Relaxed point defects in MgTiN2 (R32)

Each is one defect in a periodic cell, named by the atoms that it adds and removes. Nearby atoms may have rearranged, and its site needn't be the most stable one. Unless it was free, the lattice is the bulk crystal's, which may come from another functional.

One N vacancy (Mg24N47Ti24), relaxed in r2SCAN:
95
Lattice="6.0266 -6.9589 -4.9822 -3.0133 8.6986 -4.9822 12.0532 0 0" pbc="T T T"
Mg 3.015 1.74 -9.947
N 4.504 0.874 -8.592
N 7.535 0.888 -8.62
N 10.541 0.865 -8.618
N 13.574 0.884 -8.591
N 3.019 3.465 -8.595
N 6.019 3.473 -8.629
N 9.05 3.474 -8.617
N 12.061 3.473 -8.627
Ti 15.077 -0.124 -7.552
Ti 4.615 2.684 -7.555
Ti 13.451 2.655 -7.554
Ti 7.531 -2.564 -7.472
Ti 10.544 -2.619 -7.467
Ti 6 0.003 -7.461
Ti 9.066 -0.008 -7.488
Ti 12.068 0.005 -7.456
Ti 7.556 2.576 -7.479
Ti 10.505 2.624 -7.465
Ti 3.008 5.191 -7.447
Ti 9.031 5.229 -7.449
N 6.018 -3.48 -6.323
N 9.051 -3.479 -6.326
N 12.059 -3.47 -6.324
N 15.074 -3.487 -6.329
N 7.531 -0.881 -6.328
N 10.545 -0.862 -6.327
N 13.568 -0.858 -6.329
N 4.508 -0.843 -6.33
N 6.022 1.744 -6.331
N 9.041 1.747 -6.324
N 12.077 1.744 -6.331
N 1.518 4.338 -6.329
N 4.505 4.321 -6.33
N 10.541 4.348 -6.329
N 7.536 4.367 -6.328
Mg 10.554 -4.35 -4.985
Mg 4.522 -4.345 -4.993
Mg 7.537 -4.326 -4.995
Mg 13.56 -4.343 -4.981
Mg 3.013 -1.727 -4.996
Mg 6.02 -1.741 -4.98
Mg 9.045 -1.734 -4.983
Mg 12.049 -1.739 -4.976
Mg 4.545 0.863 -4.973
Mg 7.54 0.864 -4.983
Mg 10.549 0.88 -4.98
Mg 13.541 0.852 -4.972
Mg 0.014 3.48 -4.992
Mg 3.007 3.505 -4.967
Mg 6.018 3.475 -4.991
Mg 9.034 3.483 -4.979
Mg -1.49 6.082 -4.99
Mg 1.51 6.099 -4.979
Mg 4.524 6.081 -4.977
Mg 7.524 6.091 -4.987
N 4.509 -2.609 -3.638
N 7.538 -2.595 -3.637
N 10.541 -2.622 -3.635
N 13.565 -2.602 -3.635
N 3.02 0.008 -3.643
N 6.028 0.002 -3.639
N 9.053 0.008 -3.636
N 12.05 -0.001 -3.636
N 1.508 2.595 -3.642
N 4.508 2.612 -3.642
N 7.531 2.61 -3.636
N 10.551 2.628 -3.638
N 0.012 5.22 -3.637
N 3.011 5.227 -3.636
N 6.033 5.212 -3.635
N 9.042 5.231 -3.646
Ti 3.004 -3.429 -2.497
Ti 9.084 -3.429 -2.484
Ti 4.514 -0.867 -2.504
Ti 7.514 -0.909 -2.501
Ti 13.546 -0.865 -2.489
Ti 10.548 -0.821 -2.487
Ti 0.036 1.747 -2.492
Ti 6.03 1.71 -2.485
Ti 9.022 1.726 -2.482
Ti 3.019 1.753 -2.5
Ti 7.491 4.316 -2.487
Ti 10.561 4.286 -2.491
N 9.034 -1.752 -1.34
N 3.018 -1.745 -1.343
N 6.035 -1.742 -1.348
N 12.064 -1.735 -1.343
N 1.502 0.875 -1.344
N 4.526 0.867 -1.347
N 7.529 0.878 -1.344
N 10.54 0.852 -1.342
Mg 3.021 -0.006 -0.017
Mg 6.03 -0.005 -0.005
Mg 9.02 -0.016 -0.011
